Relaxed structures from a DFT study of the reaction OH* + aniline → NHPh* + H2O (surface group's replacement) on hydroxylated bixbyite In2O3(111), with 3.4 bridging OH per nm²

They can include metastable forms and reference structures, such as a clean host or a free molecule. Learned potentials proposed many of the starting structures, and made any amorphous part.

A slab (C6H19In48NO78), relaxed in r2SCAN+rVV10 with the first 49 atoms held:
152
Lattice="14.3236 0 0 -7.1618 12.4046 0 0 0 27.5" pbc="T T F"
H 4.276 0.312 6.001
H 11.913 3.546 6
H 5.291 8.563 6
H 0.086 6.326 6.257
H -1.729 9.163 6.256
H 1.632 9.319 6.257
O 4.125 0.157 6.938
O 12.12 3.493 6.937
O 5.232 8.755 6.94
O -0.043 6.332 7.211
O 1.694 9.202 7.21
O -1.659 9.272 7.21
O 3.449 5.996 7.621
O -3.697 6.417 7.621
O 0.241 12.394 7.621
O 8.838 3.029 7.812
O 5.363 3.233 7.812
O 7.277 6.14 7.812
O 10.528 0.131 7.859
O 2.008 3.218 7.858
O 8.942 9.053 7.859
In -1.904 5.331 8.169
In 3.492 8.091 8.17
In -1.595 11.385 8.169
In 3.666 1.933 8.328
In 7.031 1.986 8.265
In 10.812 2.209 8.328
In 9.084 5.096 8.264
In 5.364 5.319 8.264
In 7 8.26 8.328
In -0.003 8.269 8.389
In 1.7 5.216 8.525
In -3.497 8.32 8.525
In 1.79 11.269 8.525
In 0.347 2.245 8.673
In -5.394 10.978 8.673
In 5.04 11.583 8.672
O 1.87 0.644 8.817
O 12.826 1.298 8.816
O 6.782 10.46 8.818
O -0.257 4.351 9.133
O 3.517 10.007 9.134
O -3.268 10.448 9.133
O 5.279 0.783 9.196
O 11.002 4.181 9.196
O 5.197 7.437 9.195
O -1.653 7.294 9.305
O 1.667 7.327 9.305
O -0.021 10.185 9.306
O 7.332 2.224 10.335
O 5.457 4.937 10.322
O 8.722 5.185 10.335
O 3.479 2.35 10.517
O 7.448 8.208 10.524
O 10.546 1.833 10.558
O 1.941 4.886 10.686
O -3.911 8.268 10.683
O 1.96 11.651 10.713
O 0.297 2.032 10.843
O -5.559 11.141 10.837
O 5.26 11.65 10.851
In 2.055 0.874 11.151
In 5.405 1.295 11.193
In 12.55 1.351 11.159
In 10.498 4.028 11.209
In 5.572 7.075 11.206
In 6.89 10.182 11.167
In 0.004 4.156 11.311
In -3.586 10.327 11.307
In 3.576 10.336 11.33
In 7.16 4.113 11.36
In 3.82 4.224 11.45
In 1.789 6.929 11.45
In 8.766 1.18 11.543
In 8.903 6.972 11.454
In -2.068 7.389 11.453
In 0.27 10.483 11.459
O -0.296 6.264 11.776
O 1.899 9.024 11.773
O -1.608 9.536 11.758
O -1.919 3.396 11.933
O -3.272 12.386 11.933
O 5.196 9.045 11.958
O 6.869 0.073 12.12
O 10.838 5.908 12.132
O 3.774 6.419 12.11
O 5.596 3.038 12.378
O 8.881 3.27 12.393
O 6.995 6.012 12.37
O 1.644 1.002 13.294
O 12.693 0.961 13.303
O 7.223 10.474 13.285
O 0.276 3.984 13.495
O 3.322 4.078 13.451
O 9.025 7.469 13.45
O -3.889 10.177 13.468
O 3.581 10.672 13.523
O 9.085 0.763 13.638
O 1.51 6.974 13.769
O -1.895 7.635 13.777
O 0.356 10.241 13.755
In -1.775 9.692 13.941
In -0.345 6.086 13.967
In 2.093 9.077 13.959
In -1.662 3.114 14.091
In 5.38 9.42 14.131
In -3.73 12.355 14.084
In -7.132 12.391 14.214
In 7.177 0.05 14.279
In 3.515 6.06 14.3
In 10.648 6.344 14.323
In 10.963 0.217 14.427
In 5.206 3.185 14.445
In 7.278 6.284 14.441
In 8.752 9.284 14.442
In 1.888 2.954 14.468
In 8.946 2.967 14.474
O 3.807 8.13 14.745
O -1.876 11.631 14.732
O -1.981 5.105 14.806
O 7.019 2.153 14.919
O 10.909 2.371 14.94
O 8.949 5.056 14.906
O 5.463 5.241 14.896
O 3.66 1.85 15.047
O 6.93 8.282 15.037
O 5.649 11.324 15.343
O 0.042 1.952 15.399
O -5.447 11.417 15.381
O 2.199 4.802 15.722
O -4.152 8.101 15.743
H 5.266 11.438 16.225
H -5.413 11.539 16.335
H -0.085 1.96 16.353
N 0.627 11.78 16.497
O 3.309 12.299 16.466
H 2.523 4.682 16.62
H 9.797 7.831 16.588
H 1.629 12.07 16.613
C 1.563 9.552 16.714
H 2.558 9.984 16.664
C 0.449 10.401 16.735
H 10.615 0.771 16.842
H 2.265 7.535 16.801
C 1.39 8.172 16.825
C 0.118 7.621 16.94
C -0.825 9.851 16.908
H -1.686 10.508 16.936
H -0.008 6.547 17.019
C -0.985 8.471 16.997
H -0.013 12.365 17.024
H -1.986 8.065 17.081

A slab (C6H19In48NO78), relaxed in r2SCAN+rVV10 with the first 49 atoms held:
152
Lattice="14.3236 0 0 -7.1618 12.4046 0 0 0 27.5" pbc="T T F"
H 4.276 0.312 6.001
H 11.913 3.546 6
H 5.291 8.563 6
H 0.086 6.326 6.257
H -1.729 9.163 6.256
H 1.632 9.319 6.257
O 4.125 0.157 6.938
O 12.12 3.493 6.937
O 5.232 8.755 6.94
O -0.043 6.332 7.211
O 1.694 9.202 7.21
O -1.659 9.272 7.21
O 3.449 5.996 7.621
O -3.697 6.417 7.621
O 0.241 12.394 7.621
O 8.838 3.029 7.812
O 5.363 3.233 7.812
O 7.277 6.14 7.812
O 10.528 0.131 7.859
O 2.008 3.218 7.858
O 8.942 9.053 7.859
In -1.904 5.331 8.169
In 3.492 8.091 8.17
In -1.595 11.385 8.169
In 3.666 1.933 8.328
In 7.031 1.986 8.265
In 10.812 2.209 8.328
In 9.084 5.096 8.264
In 5.364 5.319 8.264
In 7 8.26 8.328
In -0.003 8.269 8.389
In 1.7 5.216 8.525
In -3.497 8.32 8.525
In 1.79 11.269 8.525
In 0.347 2.245 8.673
In -5.394 10.978 8.673
In 5.04 11.583 8.672
O 1.87 0.644 8.817
O 12.826 1.298 8.816
O 6.782 10.46 8.818
O -0.257 4.351 9.133
O 3.517 10.007 9.134
O -3.268 10.448 9.133
O 5.279 0.783 9.196
O 11.002 4.181 9.196
O 5.197 7.437 9.195
O -1.653 7.294 9.305
O 1.667 7.327 9.305
O -0.021 10.185 9.306
O 7.319 2.253 10.321
O 5.455 4.938 10.32
O 8.72 5.21 10.326
O 10.555 1.845 10.524
O 3.478 2.338 10.521
O 7.446 8.218 10.521
O 1.932 4.879 10.69
O -3.906 8.283 10.688
O 1.963 11.639 10.694
O 0.292 2.025 10.851
O -5.557 11.136 10.852
O 5.255 11.647 10.853
In 2.054 0.87 11.168
In 5.409 1.286 11.199
In 12.539 1.346 11.164
In 10.508 4.053 11.205
In 5.564 7.071 11.2
In 6.884 10.187 11.161
In -0.002 4.147 11.325
In -3.575 10.329 11.323
In 3.566 10.33 11.329
In 8.762 1.2 11.448
In 7.163 4.133 11.362
In 3.819 4.215 11.441
In 8.903 6.988 11.446
In 1.783 6.921 11.462
In -2.059 7.397 11.459
In 0.271 10.486 11.464
O -0.3 6.257 11.796
O 1.896 9.014 11.795
O -1.605 9.528 11.784
O -1.93 3.385 11.95
O 5.193 9.041 11.937
O -3.268 12.381 11.951
O 6.876 0.069 12.107
O 10.843 5.933 12.129
O 3.769 6.404 12.105
O 5.608 3.035 12.371
O 8.893 3.331 12.372
O 6.986 6.029 12.372
O 12.646 0.943 13.312
O 1.648 0.98 13.313
O 7.179 10.483 13.311
O 3.332 4.047 13.438
O 9.013 7.49 13.437
O 9.142 0.841 13.451
O 0.266 3.963 13.517
O -3.865 10.192 13.516
O 3.602 10.643 13.536
O 1.511 6.936 13.804
O -1.889 7.635 13.826
O 0.375 10.265 13.751
In -0.365 6.06 13.99
In 2.101 9.046 13.996
In -1.731 9.7 13.98
In -1.693 3.059 14.111
In 5.375 9.392 14.095
In -3.677 12.34 14.112
In 14.32 0 14.212
In 7.319 0.03 14.281
In 3.536 6.015 14.292
In 10.638 6.357 14.323
In 8.972 2.965 14.439
In 5.243 3.142 14.439
In 7.279 6.286 14.44
In 10.845 0.179 14.451
In 1.897 2.929 14.459
In 8.745 9.294 14.453
O 3.865 8.064 14.725
O -2.03 5.051 14.767
O -1.781 11.641 14.781
O 7.07 2.12 14.896
O 8.955 5.054 14.898
O 5.49 5.199 14.895
O 3.679 1.833 15.048
O 10.889 2.265 15.049
O 6.92 8.294 15.052
O 0.028 1.939 15.406
O -5.504 11.413 15.404
O 5.466 11.477 15.414
O 2.286 4.719 15.765
O -4.262 8.067 15.758
O 1.911 12.058 15.833
N 1.791 9.314 16.289
H -0.103 1.942 16.36
H 1.812 10.343 16.386
H 5.545 11.383 16.369
H -5.435 11.528 16.357
H 9.004 0.298 16.546
H 2.753 4.504 16.58
H 9.647 7.764 16.572
H 2.649 8.864 16.589
H 1.489 6.704 16.715
C 0.615 8.678 16.735
H -0.544 10.494 16.807
C 0.595 7.292 16.897
C -0.553 9.417 16.932
C -0.583 6.655 17.269
C -1.725 8.766 17.303
H -0.591 5.577 17.381
H -2.63 9.344 17.44
C -1.747 7.387 17.474
H -2.663 6.881 17.748

A slab (C6H19In48NO78), relaxed in r2SCAN+rVV10 with the first 49 atoms held:
152
Lattice="14.3236 0 0 -7.1618 12.4046 0 0 0 27.5" pbc="T T F"
H 4.276 0.312 6.001
H 11.913 3.546 6
H 5.291 8.563 6
H 0.086 6.326 6.257
H -1.729 9.163 6.256
H 1.632 9.319 6.257
O 4.125 0.157 6.938
O 12.12 3.493 6.937
O 5.232 8.755 6.94
O -0.043 6.332 7.211
O 1.694 9.202 7.21
O -1.659 9.272 7.21
O 3.449 5.996 7.621
O -3.697 6.417 7.621
O 0.241 12.394 7.621
O 8.838 3.029 7.812
O 5.363 3.233 7.812
O 7.277 6.14 7.812
O 10.528 0.131 7.859
O 2.008 3.218 7.858
O 8.942 9.053 7.859
In -1.904 5.331 8.169
In 3.492 8.091 8.17
In -1.595 11.385 8.169
In 3.666 1.933 8.328
In 7.031 1.986 8.265
In 10.812 2.209 8.328
In 9.084 5.096 8.264
In 5.364 5.319 8.264
In 7 8.26 8.328
In -0.003 8.269 8.389
In 1.7 5.216 8.525
In -3.497 8.32 8.525
In 1.79 11.269 8.525
In 0.347 2.245 8.673
In -5.394 10.978 8.673
In 5.04 11.583 8.672
O 1.87 0.644 8.817
O 12.826 1.298 8.816
O 6.782 10.46 8.818
O -0.257 4.351 9.133
O 3.517 10.007 9.134
O -3.268 10.448 9.133
O 5.279 0.783 9.196
O 11.002 4.181 9.196
O 5.197 7.437 9.195
O -1.653 7.294 9.305
O 1.667 7.327 9.305
O -0.021 10.185 9.306
O 7.311 2.252 10.326
O 5.443 4.947 10.327
O 8.708 5.21 10.322
O 10.551 1.842 10.525
O 3.477 2.34 10.525
O 7.445 8.216 10.522
O 1.942 4.883 10.688
O -3.907 8.285 10.694
O 1.96 11.644 10.691
O 0.291 2.017 10.848
O 5.263 11.646 10.848
O -5.553 11.133 10.854
In 2.057 0.867 11.167
In 5.414 1.284 11.205
In 12.536 1.344 11.168
In 10.496 4.04 11.201
In 5.558 7.072 11.203
In 6.888 10.184 11.166
In 0.001 4.134 11.303
In -3.567 10.33 11.333
In 3.572 10.336 11.316
In 7.155 4.134 11.365
In 8.899 6.986 11.449
In 8.755 1.2 11.458
In 3.815 4.215 11.459
In 1.784 6.932 11.451
In -2.063 7.402 11.46
In 0.263 10.494 11.465
O -0.293 6.248 11.751
O 1.893 9.027 11.783
O -1.6 9.537 11.802
O -1.933 3.387 11.947
O 5.195 9.038 11.949
O -3.267 12.383 11.948
O 6.881 0.064 12.125
O 10.827 5.921 12.112
O 3.759 6.428 12.13
O 5.589 3.045 12.374
O 8.882 3.34 12.377
O 6.986 6.033 12.374
O 12.655 0.939 13.311
O 1.656 0.981 13.315
O 7.188 10.479 13.313
O 9.14 0.867 13.457
O 0.265 3.947 13.484
O 3.32 4.079 13.462
O 9.014 7.49 13.452
O -3.856 10.197 13.536
O 3.618 10.663 13.496
O 1.475 6.982 13.805
O -1.902 7.593 13.756
O 0.38 10.233 13.794
In -0.365 6.024 13.913
In 2.103 9.099 13.966
In -1.729 9.691 14.023
In -1.69 3.055 14.108
In 5.363 9.412 14.108
In -3.662 12.362 14.11
In -7.158 12.403 14.209
In 7.333 0.037 14.327
In 3.491 6.057 14.315
In 10.636 6.324 14.287
In 5.231 3.174 14.449
In 7.27 6.287 14.441
In 10.839 0.185 14.461
In 1.89 2.942 14.466
In 8.967 2.954 14.451
In 8.754 9.296 14.458
O -2.005 5.058 14.789
O 3.783 8.14 14.781
O -1.774 11.682 14.766
O 7.051 2.152 14.886
O 8.951 5.058 14.897
O 5.456 5.246 14.903
O 10.901 2.281 15.032
O 3.665 1.86 15.057
O 6.912 8.299 15.054
O 0.031 1.947 15.402
O -5.509 11.408 15.414
O 5.469 11.464 15.406
O 2.167 4.805 15.715
O 1.928 12.037 15.678
O -4.188 8.069 15.793
H -1.657 7.979 16.181
H 0.776 7.602 16.253
N -1.515 8.975 16.315
H -0.113 1.963 16.354
H 5.538 11.353 16.36
H -5.462 11.531 16.368
H 9.657 7.705 16.546
H 2.447 4.713 16.63
H 1.884 11.638 16.552
H -2.363 9.339 16.734
C 0.811 8.505 16.859
C -0.328 9.301 17.009
H 2.873 8.23 17.355
C 1.993 8.846 17.505
C -0.27 10.443 17.802
H -1.142 11.081 17.888
C 2.044 9.974 18.319
C 0.908 10.766 18.465
H 2.96 10.234 18.835
H 0.939 11.653 19.086

A slab (C6H19In48NO78), relaxed in r2SCAN+rVV10 with the first 49 atoms held:
152
Lattice="14.3236 0 0 -7.1618 12.4046 0 0 0 27.5" pbc="T T F"
H 4.276 0.312 6.001
H 11.913 3.546 6
H 5.291 8.563 6
H 0.086 6.326 6.257
H -1.729 9.163 6.256
H 1.632 9.319 6.257
O 4.125 0.157 6.938
O 12.12 3.493 6.937
O 5.232 8.755 6.94
O -0.043 6.332 7.211
O 1.694 9.202 7.21
O -1.659 9.272 7.21
O 3.449 5.996 7.622
O -3.696 6.416 7.621
O 0.241 12.394 7.621
O 8.838 3.029 7.812
O 5.363 3.233 7.812
O 7.277 6.14 7.812
O 10.528 0.13 7.859
O 2.008 3.218 7.858
O 8.942 9.052 7.859
In -1.904 5.331 8.169
In 3.492 8.091 8.17
In -1.595 11.385 8.169
In 3.666 1.933 8.328
In 7.031 1.986 8.265
In 10.812 2.209 8.328
In 9.084 5.096 8.264
In 5.364 5.319 8.264
In 7 8.26 8.328
In -0.003 8.269 8.389
In 1.7 5.216 8.525
In -3.497 8.32 8.525
In 1.79 11.269 8.525
In 0.347 2.245 8.673
In -5.394 10.978 8.673
In 5.04 11.583 8.672
O 1.87 0.644 8.817
O 12.826 1.298 8.816
O 6.782 10.46 8.818
O -0.257 4.351 9.133
O 3.517 10.007 9.134
O -3.268 10.448 9.133
O 5.279 0.783 9.196
O 11.002 4.181 9.196
O 5.198 7.437 9.195
O -1.653 7.294 9.305
O 1.667 7.327 9.305
O -0.021 10.185 9.306
O 7.317 2.254 10.321
O 5.457 4.939 10.321
O 8.723 5.214 10.329
O 10.556 1.844 10.522
O 3.478 2.341 10.521
O 7.448 8.218 10.524
O 1.935 4.879 10.69
O -3.908 8.281 10.691
O 1.963 11.641 10.694
O -5.559 11.139 10.85
O 0.292 2.024 10.851
O 5.254 11.646 10.852
In 2.055 0.872 11.168
In 5.41 1.289 11.198
In 12.538 1.346 11.165
In 10.508 4.055 11.205
In 5.568 7.07 11.201
In 6.884 10.188 11.163
In -0.001 4.145 11.322
In -3.579 10.332 11.318
In 3.566 10.329 11.328
In 8.762 1.201 11.449
In 7.165 4.136 11.365
In 3.821 4.216 11.446
In 1.786 6.92 11.459
In 8.901 6.988 11.46
In -2.059 7.397 11.458
In 0.271 10.488 11.46
O -0.299 6.256 11.788
O 1.893 9.013 11.792
O -1.607 9.529 11.773
O 5.191 9.041 11.937
O -3.266 12.385 11.948
O -1.93 3.386 11.951
O 6.875 0.069 12.107
O 10.845 5.934 12.136
O 3.771 6.407 12.108
O 5.609 3.037 12.373
O 8.894 3.321 12.366
O 6.987 6.029 12.378
O 12.648 0.942 13.31
O 1.651 0.982 13.314
O 7.181 10.485 13.308
O 3.334 4.052 13.446
O 9.142 0.837 13.454
O 0.268 3.958 13.511
O 9.009 7.482 13.455
O -3.869 10.203 13.506
O 3.598 10.64 13.534
O 0.371 10.265 13.746
O 1.512 6.935 13.802
O -1.866 7.638 13.828
In -0.36 6.054 13.977
In 2.093 9.044 13.99
In -1.736 9.705 13.956
In -1.691 3.056 14.112
In 5.374 9.391 14.094
In -3.675 12.345 14.109
In 7.161 12.403 14.209
In 7.319 0.025 14.282
In 3.54 6.021 14.296
In 10.642 6.347 14.333
In 8.972 2.956 14.436
In 5.247 3.147 14.442
In 10.847 0.174 14.451
In 1.898 2.933 14.461
In 7.289 6.287 14.455
In 8.753 9.291 14.463
O 3.855 8.073 14.736
O -2.016 5.051 14.777
O -1.784 11.634 14.785
O 7.069 2.113 14.896
O 8.958 5.036 14.875
O 5.492 5.203 14.899
O 10.892 2.259 15.048
O 6.919 8.3 15.039
O 3.681 1.837 15.05
O 0.032 1.939 15.405
O -5.502 11.407 15.408
O 5.466 11.479 15.412
O -4.273 8.008 15.72
O 2.262 4.741 15.761
O 1.912 12.03 15.83
N 1.73 9.27 16.287
H -0.103 1.942 16.359
H -3.648 8.294 16.39
H 1.805 10.296 16.385
H 5.541 11.379 16.367
H -5.451 11.525 16.362
H 9.009 0.264 16.55
H 2.708 4.54 16.59
H 2.572 8.78 16.575
H 1.253 6.673 16.658
C 0.535 8.709 16.778
C 0.42 7.321 16.918
H -0.476 10.602 16.955
C -0.553 9.528 17.08
C -0.762 6.77 17.396
H -0.847 5.694 17.491
C -1.723 8.963 17.577
C -1.835 7.586 17.745
H -2.544 9.618 17.849
H -2.745 7.149 18.135

A slab (C6H17In48NO77), relaxed in r2SCAN+rVV10 with the first 49 atoms held:
149
Lattice="14.3236 0 0 -7.1618 12.4046 0 0 0 27.5" pbc="T T F"
H 4.276 0.312 6.001
H 11.913 3.546 6
H 5.291 8.563 6
H 0.086 6.326 6.257
H -1.729 9.163 6.256
H 1.632 9.319 6.257
O 4.125 0.157 6.938
O 12.12 3.493 6.937
O 5.232 8.755 6.94
O -0.043 6.332 7.211
O 1.694 9.202 7.21
O -1.659 9.272 7.21
O 3.449 5.996 7.621
O -3.697 6.417 7.621
O 0.241 12.394 7.621
O 8.838 3.029 7.812
O 5.363 3.233 7.812
O 7.277 6.14 7.812
O 10.528 0.131 7.859
O 2.008 3.218 7.858
O 8.942 9.053 7.859
In -1.904 5.331 8.169
In 3.492 8.091 8.17
In -1.595 11.385 8.169
In 3.666 1.933 8.328
In 7.031 1.986 8.265
In 10.812 2.209 8.328
In 9.084 5.096 8.264
In 5.364 5.319 8.264
In 7 8.26 8.328
In -0.003 8.269 8.389
In 1.7 5.216 8.525
In -3.497 8.32 8.525
In 1.79 11.269 8.525
In 0.347 2.245 8.673
In -5.394 10.978 8.673
In 5.04 11.583 8.672
O 1.87 0.644 8.817
O 12.826 1.298 8.816
O 6.782 10.46 8.818
O -0.257 4.351 9.133
O 3.517 10.007 9.134
O -3.268 10.448 9.133
O 5.279 0.783 9.196
O 11.002 4.181 9.196
O 5.197 7.437 9.195
O -1.653 7.294 9.305
O 1.667 7.327 9.305
O -0.021 10.185 9.306
O 7.331 2.231 10.334
O 5.458 4.938 10.323
O 8.726 5.187 10.338
O 3.476 2.356 10.517
O 7.453 8.205 10.522
O 10.545 1.832 10.555
O 1.939 4.89 10.687
O -3.908 8.269 10.686
O 1.959 11.649 10.712
O 0.294 2.027 10.843
O -5.559 11.139 10.837
O 5.261 11.648 10.848
In 2.054 0.874 11.149
In 5.397 1.306 11.187
In 12.545 1.345 11.165
In 10.5 4.03 11.209
In 5.572 7.07 11.204
In 6.891 10.18 11.159
In 0.005 4.151 11.307
In -3.582 10.328 11.306
In 3.574 10.335 11.33
In 7.162 4.116 11.362
In 8.766 1.18 11.537
In 3.816 4.23 11.452
In 1.789 6.941 11.458
In 8.907 6.974 11.46
In -2.061 7.39 11.455
In 0.268 10.482 11.459
O -0.287 6.262 11.775
O 1.894 9.031 11.796
O -1.608 9.532 11.766
O -1.921 3.39 11.935
O 5.2 9.04 11.941
O -3.273 12.39 11.93
O 6.858 0.077 12.097
O 10.846 5.912 12.133
O 3.767 6.419 12.11
O 5.595 3.043 12.38
O 8.885 3.266 12.391
O 6.999 6.016 12.374
O 12.677 0.947 13.309
O 1.64 1 13.291
O 7.217 10.472 13.284
O 0.276 3.97 13.485
O 3.32 4.082 13.456
O 9.032 7.465 13.461
O -3.891 10.182 13.463
O 3.611 10.67 13.513
O 9.073 0.747 13.635
O 1.495 7.004 13.81
O -1.867 7.629 13.79
O 0.346 10.279 13.756
In -0.336 6.06 13.958
In 2.095 9.114 13.998
In -1.777 9.685 13.954
In -1.668 3.091 14.093
In 5.39 9.409 14.105
In -3.734 12.352 14.08
In 7.151 0.054 14.24
In -7.137 12.392 14.203
In 3.51 6.062 14.308
In 10.66 6.341 14.328
In 5.203 3.186 14.448
In 7.284 6.283 14.448
In 8.761 9.284 14.448
In 10.95 0.19 14.478
In 1.887 2.951 14.468
In 8.948 2.956 14.469
O 3.829 8.115 14.718
O -1.879 11.626 14.736
O -1.982 5.085 14.792
O 7.017 2.137 14.905
O 8.955 5.046 14.898
O 5.47 5.237 14.895
O 3.658 1.846 15.039
O 10.902 2.339 14.951
O 6.937 8.29 15.04
O 0.034 1.95 15.394
O -5.458 11.417 15.382
O 5.608 11.372 15.355
O 2.18 4.803 15.703
O -4.086 8.134 15.697
H -0.108 1.964 16.347
H 5.45 11.386 16.305
H -5.401 11.547 16.335
H 3.227 9.646 16.459
C 2.199 9.981 16.546
N 2.949 12.271 16.477
H 2.412 4.738 16.634
H -4.267 7.965 16.627
C 1.937 11.379 16.632
H 9.798 0.8 16.732
H 1.455 7.985 16.72
C 1.192 9.039 16.744
C 0.592 11.75 16.905
C -0.124 9.43 17.003
H 7.518 0.398 17.05
C -0.398 10.79 17.107
H -0.9 8.692 17.169
H -1.405 11.123 17.324

A slab (C6H17In48NO77), relaxed in r2SCAN+rVV10 with the first 49 atoms held:
149
Lattice="14.3236 0 0 -7.1618 12.4046 0 0 0 27.5" pbc="T T F"
H 4.276 0.312 6.001
H 11.913 3.546 6
H 5.291 8.563 6
H 0.086 6.326 6.257
H -1.729 9.163 6.256
H 1.632 9.319 6.257
O 4.125 0.157 6.938
O 12.12 3.493 6.937
O 5.232 8.755 6.94
O -0.043 6.332 7.211
O 1.694 9.202 7.21
O -1.659 9.272 7.21
O 3.449 5.996 7.621
O -3.697 6.417 7.621
O 0.241 12.394 7.621
O 8.838 3.029 7.812
O 5.363 3.233 7.812
O 7.277 6.14 7.812
O 10.528 0.131 7.859
O 2.008 3.218 7.858
O 8.942 9.053 7.859
In -1.904 5.331 8.169
In 3.492 8.091 8.17
In -1.595 11.385 8.169
In 3.666 1.933 8.328
In 7.031 1.986 8.265
In 10.812 2.209 8.328
In 9.084 5.096 8.264
In 5.364 5.319 8.264
In 7 8.26 8.328
In -0.003 8.269 8.389
In 1.7 5.216 8.525
In -3.497 8.32 8.525
In 1.79 11.269 8.525
In 0.347 2.245 8.673
In -5.394 10.978 8.673
In 5.04 11.583 8.672
O 1.87 0.644 8.817
O 12.826 1.298 8.816
O 6.782 10.46 8.818
O -0.257 4.351 9.133
O 3.517 10.007 9.134
O -3.268 10.448 9.133
O 5.279 0.783 9.196
O 11.002 4.181 9.196
O 5.197 7.437 9.195
O -1.653 7.294 9.305
O 1.667 7.327 9.305
O -0.021 10.185 9.306
O 7.334 2.231 10.337
O 5.456 4.94 10.326
O 8.725 5.18 10.34
O 3.477 2.361 10.513
O 7.456 8.197 10.518
O 10.542 1.832 10.556
O 1.938 4.893 10.69
O -3.908 8.266 10.684
O 1.96 11.65 10.716
O 0.287 2.026 10.842
O -5.558 11.14 10.832
O 5.264 11.647 10.846
In 2.055 0.876 11.133
In 6.893 10.174 11.146
In 5.4 1.308 11.187
In 12.537 1.342 11.171
In 10.498 4.028 11.211
In 5.572 7.063 11.202
In 0 4.148 11.309
In -3.582 10.326 11.303
In 3.576 10.336 11.331
In 7.162 4.111 11.368
In 8.769 1.179 11.549
In 3.813 4.232 11.457
In 1.787 6.942 11.46
In 8.908 6.97 11.459
In -2.061 7.39 11.454
In 0.268 10.484 11.461
O -0.289 6.261 11.777
O 1.895 9.033 11.8
O -1.606 9.529 11.766
O -1.927 3.385 11.944
O 5.202 9.034 11.932
O -3.276 12.39 11.915
O 6.868 0.084 12.099
O 10.845 5.912 12.133
O 3.766 6.429 12.121
O 5.585 3.047 12.379
O 8.889 3.259 12.405
O 6.999 6.011 12.375
O 12.648 0.941 13.32
O 1.64 1.014 13.271
O 7.227 10.466 13.262
O 0.269 3.969 13.485
O 3.315 4.096 13.462
O 9.027 7.459 13.462
O -3.894 10.174 13.451
O 3.633 10.673 13.506
O 9.073 0.749 13.665
O 1.491 7.006 13.815
O -1.869 7.626 13.799
O 0.345 10.279 13.757
In -0.34 6.052 13.958
In 2.085 9.12 14.003
In -1.782 9.685 13.955
In -1.68 3.075 14.104
In 5.392 9.411 14.087
In -3.747 12.361 14.06
In 7.144 0.066 14.248
In -7.132 12.398 14.159
In 3.5 6.081 14.319
In 10.657 6.34 14.328
In 5.191 3.201 14.447
In 7.282 6.284 14.447
In 8.76 9.285 14.438
In 10.92 0.187 14.537
In 1.882 2.962 14.472
In 8.947 2.955 14.49
O -1.896 11.643 14.679
O -1.992 5.072 14.786
O 3.813 8.15 14.754
O 7.002 2.159 14.897
O 8.954 5.046 14.903
O 5.46 5.257 14.896
O 3.647 1.852 15.036
O 10.896 2.308 15.002
O 6.931 8.296 15.033
O 0.035 1.955 15.384
O -5.449 11.424 15.362
O 5.697 11.388 15.368
O 2.171 4.814 15.704
O -4.099 8.133 15.7
H -0.107 1.96 16.337
H 5.805 11.346 16.323
H -5.372 11.573 16.311
H 3.788 10.767 16.374
N 3.125 11.536 16.363
H 2.378 4.763 16.641
H -4.304 7.95 16.622
C 1.896 11.023 16.58
H 2.528 8.949 16.693
C 1.669 9.616 16.694
C 0.761 11.871 16.737
H 8.084 0.539 16.808
H 0.269 8.038 17.049
C 0.397 9.113 16.95
C -0.49 11.337 17.03
C -0.7 9.957 17.095
H -1.319 12.014 17.187
H -1.685 9.558 17.307
